Relaxed structures from a DFT study of CCHCHCHCCC adsorbed on Al/Co-terminated CoAl(110)

They can include metastable forms and reference structures, such as a clean host or a free molecule. Learned potentials proposed many of the starting structures, and made any amorphous part.

A slab (Al32C7Co32H3), relaxed in rev-vdW-DF2 with the first 32 atoms held:
74
Lattice="9.8332 0 0 -3.2777 9.2708 0 0 0 25" pbc="T T F"
Al 0 0 6
Co 2.458 0 6
Al 4.917 0 6
Co 7.375 0 6
Co -0.819 2.318 6
Al 1.639 2.318 6
Co 4.097 2.318 6
Al 6.555 2.318 6
Al -1.639 4.635 6
Co 0.819 4.635 6
Al 3.278 4.635 6
Co 5.736 4.635 6
Co -2.458 6.953 6
Al 0 6.953 6
Co 2.458 6.953 6
Al 4.917 6.953 6
Co 0.819 1.159 8.007
Al 3.278 1.159 8.007
Co 5.736 1.159 8.007
Al 8.194 1.159 8.007
Al 0 3.477 8.007
Co 2.458 3.477 8.007
Al 4.917 3.477 8.007
Co 7.375 3.477 8.007
Co -0.819 5.794 8.007
Al 1.639 5.794 8.007
Co 4.097 5.794 8.007
Al 6.555 5.794 8.007
Al -1.639 8.112 8.007
Co 0.819 8.112 8.007
Al 3.278 8.112 8.007
Co 5.736 8.112 8.007
Al 0.019 0.005 10.014
Co 2.497 0.006 10.046
Al 4.938 0 10.021
Co 7.395 -0.001 9.996
Co -0.798 2.306 10.01
Al 1.648 2.323 10.008
Co 4.08 2.323 10.036
Al 6.567 2.321 10.002
Co 0.806 4.609 9.965
Al 3.272 4.632 10.007
Co 5.704 4.644 10.023
Al 8.168 4.63 9.991
Al -0.024 6.97 10.013
Co 2.458 6.951 9.998
Al 4.92 6.951 10.041
Co 7.364 6.963 10.006
Co 5.785 1.187 11.926
Co 7.373 3.486 11.929
Al 1.418 5.704 11.905
Co -0.933 5.771 11.908
Co 5.789 8.159 11.949
Co 0.909 1.271 12.018
Co 4.061 5.683 12.049
Al 4.981 3.429 12.143
Co 2.44 3.525 12.139
Al 6.514 5.793 12.149
Al -1.62 8.139 12.12
Co 0.886 8.089 12.07
Al 3.383 8.171 12.057
Al 3.381 1.124 12.165
Al 8.239 1.195 12.17
Al -0.079 3.498 12.161
C 1.9 2.139 13.341
C 1.891 7.154 13.277
C 2.774 6.166 13.47
C 3.031 4.751 13.613
C 2.313 2.002 14.658
C 3.393 4.232 14.899
H 2.042 1.089 15.202
C 3.067 2.975 15.367
H 3.867 4.93 15.599
H 3.36 2.728 16.39

A slab (Al32C7Co32H3), relaxed in rev-vdW-DF2 with the first 32 atoms held:
74
Lattice="9.8332 0 0 -3.2777 9.2708 0 0 0 25" pbc="T T F"
Al 0 0 6
Co 2.458 0 6
Al 4.917 0 6
Co 7.375 0 6
Co -0.819 2.318 6
Al 1.639 2.318 6
Co 4.097 2.318 6
Al 6.555 2.318 6
Al -1.639 4.635 6
Co 0.819 4.635 6
Al 3.278 4.635 6
Co 5.736 4.635 6
Co -2.458 6.953 6
Al 0 6.953 6
Co 2.458 6.953 6
Al 4.917 6.953 6
Co 0.819 1.159 8.007
Al 3.278 1.159 8.007
Co 5.736 1.159 8.007
Al 8.194 1.159 8.007
Al 0 3.477 8.007
Co 2.458 3.477 8.007
Al 4.917 3.477 8.007
Co 7.375 3.477 8.007
Co -0.819 5.794 8.007
Al 1.639 5.794 8.007
Co 4.097 5.794 8.007
Al 6.555 5.794 8.007
Al -1.639 8.112 8.007
Co 0.819 8.112 8.007
Al 3.278 8.112 8.007
Co 5.736 8.112 8.007
Co 7.352 0.03 10.02
Al 1.656 2.31 9.995
Co 4.127 2.304 10.012
Al 6.57 2.347 10.001
Co 8.992 2.317 10.029
Co 0.814 4.62 9.973
Al 3.278 4.63 10.008
Co 5.752 4.637 10.036
Al 8.173 4.607 9.99
Co -2.446 6.935 10.03
Al 0.016 6.97 9.971
Co 2.444 6.974 10.024
Al 4.91 6.973 9.996
Co -0.808 9.254 10.025
Al 6.546 9.265 10.007
Al 1.626 9.257 10.069
Co -0.633 5.66 11.802
Co 0.842 1.166 11.911
Co 2.481 3.433 11.93
Co 4.11 5.822 11.915
Co 5.7 8.112 11.925
Co 5.844 1.309 11.982
Al 3.316 1.141 12.127
Al 0.078 3.392 12.118
Al 1.759 5.724 12.125
Co 0.693 7.923 12.113
Al 3.25 8.144 12.139
Al -1.75 8.174 12.139
Al 8.259 1.142 12.206
Al 4.866 3.531 12.164
Al 6.487 5.853 12.16
Co 7.411 3.611 12.27
C -0.398 6.964 13.309
C 6.567 2.296 13.366
C -1.244 5.993 13.622
C 7.791 4.85 13.857
C 6.414 2.298 14.758
H 5.896 1.448 15.218
C 7.482 4.492 15.185
C 6.844 3.326 15.602
H 7.798 5.194 15.965
H 6.662 3.208 16.673

A slab (Al32C7Co32H3), relaxed in rev-vdW-DF2 with the first 32 atoms held:
74
Lattice="9.8332 0 0 -3.2777 9.2708 0 0 0 25" pbc="T T F"
Al 0 0 6
Co 2.458 0 6
Al 4.917 0 6
Co 7.375 0 6
Co -0.819 2.318 6
Al 1.639 2.318 6
Co 4.097 2.318 6
Al 6.555 2.318 6
Al -1.639 4.635 6
Co 0.819 4.635 6
Al 3.278 4.635 6
Co 5.736 4.635 6
Co -2.458 6.953 6
Al 0 6.953 6
Co 2.458 6.953 6
Al 4.917 6.953 6
Co 0.819 1.159 8.007
Al 3.278 1.159 8.007
Co 5.736 1.159 8.007
Al 8.194 1.159 8.007
Al 0 3.477 8.007
Co 2.458 3.477 8.007
Al 4.917 3.477 8.007
Co 7.375 3.477 8.007
Co -0.819 5.794 8.007
Al 1.639 5.794 8.007
Co 4.097 5.794 8.007
Al 6.555 5.794 8.007
Al -1.639 8.112 8.007
Co 0.819 8.112 8.007
Al 3.278 8.112 8.007
Co 5.736 8.112 8.007
Co 2.467 0.017 9.984
Al 9.812 0.016 10.03
Co -0.814 2.317 9.995
Al 1.641 2.326 9.994
Co 4.081 2.319 10.009
Al 6.562 2.297 9.98
Al -1.625 4.634 10.026
Co 0.834 4.626 10.027
Al 3.284 4.631 9.997
Co 5.722 4.638 10.019
Co 2.47 6.946 10.035
Al -0.001 6.956 9.999
Al 4.936 6.958 10.023
Co 7.365 6.96 10.011
Co 4.113 9.247 10.02
Al 1.628 9.264 10.036
Co 5.775 1.163 11.925
Co 0.852 1.274 11.923
Co 7.375 3.377 11.904
Al -1.728 8.281 11.939
Co -0.703 5.814 11.982
Al 8.227 1.117 12.149
Al 3.324 1.15 12.137
Al 4.974 3.398 12.081
Al -0.031 3.502 12.136
Co 2.527 3.523 12.075
Al 6.63 5.63 12.07
Al 1.652 5.772 12.093
Co 4.095 5.854 12.052
Co 0.752 7.995 12.067
Co 5.697 8.046 12.102
Al 3.194 8.162 12.075
C 3.223 4.64 13.294
C -0.482 7.338 13.32
C 6.731 6.919 13.59
C -1.695 7.049 13.704
C 4.211 5.341 14.022
C 4.296 6.801 13.975
C 5.577 7.511 14.156
H 3.404 7.345 14.327
H 5.038 4.801 14.512
H 5.622 8.321 14.893

A slab (Al32C7Co32H3), relaxed in rev-vdW-DF2 with the first 32 atoms held:
74
Lattice="9.8332 0 0 -3.2777 9.2708 0 0 0 25" pbc="T T F"
Al 0 0 6
Co 2.458 0 6
Al 4.917 0 6
Co 7.375 0 6
Co -0.819 2.318 6
Al 1.639 2.318 6
Co 4.097 2.318 6
Al 6.555 2.318 6
Al -1.639 4.635 6
Co 0.819 4.635 6
Al 3.278 4.635 6
Co 5.736 4.635 6
Co -2.458 6.953 6
Al 0 6.953 6
Co 2.458 6.953 6
Al 4.917 6.953 6
Co 0.819 1.159 8.007
Al 3.278 1.159 8.007
Co 5.736 1.159 8.007
Al 8.194 1.159 8.007
Al 0 3.477 8.007
Co 2.458 3.477 8.007
Al 4.917 3.477 8.007
Co 7.375 3.477 8.007
Co -0.819 5.794 8.007
Al 1.639 5.794 8.007
Co 4.097 5.794 8.007
Al 6.555 5.794 8.007
Al -1.639 8.112 8.007
Co 0.819 8.112 8.007
Al 3.278 8.112 8.007
Co 5.736 8.112 8.007
Al 4.924 0.011 9.978
Co 7.376 0.009 10.008
Al 1.641 2.318 10.018
Co 4.104 2.324 10.009
Al 6.548 2.306 9.987
Co 9 2.312 10
Al 3.263 4.648 9.987
Co 5.735 4.621 10
Al 8.187 4.627 9.979
Co 0.783 4.657 10.044
Co -2.427 6.93 10.043
Co 2.444 6.977 10.021
Al 4.915 6.956 10.017
Al -3.264 9.262 9.985
Co -0.793 9.265 10.02
Al 0.003 6.958 10.083
Co 0.825 1.104 11.922
Co 2.449 3.542 11.925
Co 4.046 5.783 11.924
Co 5.802 8.123 11.922
Co 5.778 1.216 12.016
Co 7.316 3.382 11.966
Al 8.251 1.105 12.149
Al 0.055 3.339 12.126
Al 4.848 3.517 12.146
Al 1.636 5.843 12.107
Al 6.42 5.8 12.121
Al -1.597 8.135 12.108
Co 0.961 8.308 12.063
Al 3.254 1.253 12.169
Co -1.072 5.403 12.204
Al 3.376 8.122 12.17
C 0.079 7.102 13.129
C 6.532 2.359 13.269
C -0.59 6.29 13.908
C -1.403 5.178 14.046
C 6.536 2.472 14.673
H 5.99 1.697 15.227
C 7.927 4.594 15.202
C 7.136 3.453 15.463
H -1.614 5.132 16.11
H 6.962 3.308 16.534

A slab (Al32C7Co32H3), relaxed in rev-vdW-DF2 with the first 32 atoms held:
74
Lattice="9.8332 0 0 -3.2777 9.2708 0 0 0 25" pbc="T T F"
Al 0 0 6
Co 2.458 0 6
Al 4.917 0 6
Co 7.375 0 6
Co -0.819 2.318 6
Al 1.639 2.318 6
Co 4.097 2.318 6
Al 6.555 2.318 6
Al -1.639 4.635 6
Co 0.819 4.635 6
Al 3.278 4.635 6
Co 5.736 4.635 6
Co -2.458 6.953 6
Al 0 6.953 6
Co 2.458 6.953 6
Al 4.917 6.953 6
Co 0.819 1.159 8.007
Al 3.278 1.159 8.007
Co 5.736 1.159 8.007
Al 8.194 1.159 8.007
Al 0 3.477 8.007
Co 2.458 3.477 8.007
Al 4.917 3.477 8.007
Co 7.375 3.477 8.007
Co -0.819 5.794 8.007
Al 1.639 5.794 8.007
Co 4.097 5.794 8.007
Al 6.555 5.794 8.007
Al -1.639 8.112 8.007
Co 0.819 8.112 8.007
Al 3.278 8.112 8.007
Co 5.736 8.112 8.007
Co 2.465 0.02 10.02
Al 4.926 0.006 10.017
Co 7.374 0.003 9.995
Al 1.626 2.342 10.044
Co 4.062 2.33 10.033
Al 6.546 2.32 9.983
Co 9.011 2.309 10.011
Co 0.819 4.638 10.044
Al 3.276 4.622 10.043
Co 5.717 4.63 10.003
Al 8.175 4.635 10.027
Co -2.45 6.944 10.007
Al -0.004 6.959 9.991
Co 2.462 6.965 9.981
Al 4.924 6.959 9.986
Al 6.545 9.267 10.007
Co 5.759 1.23 11.918
Co 7.28 3.435 11.93
Co 4.164 5.865 11.922
Co 5.703 8.101 11.933
Co 0.823 1.199 12.005
Al 1.812 5.825 11.976
Co -0.857 5.887 12.002
Co 0.723 8.088 11.993
Al 3.381 1.12 12.099
Al -0.192 3.512 12.123
Al 4.832 3.514 12.146
Al 6.564 5.785 12.141
Al -1.726 8.168 12.095
Al 3.251 8.162 12.125
Al 8.19 1.145 12.157
Co 2.171 3.42 12.328
C 0.435 6.828 13.272
C 1.938 1.85 13.351
C 0.423 5.548 13.584
C 1.099 4.316 13.876
C 1.831 1.593 14.723
H 1.961 0.564 15.077
C 1.083 3.854 15.195
C 1.482 2.583 15.629
H 0.644 4.525 15.942
H 1.394 2.335 16.688
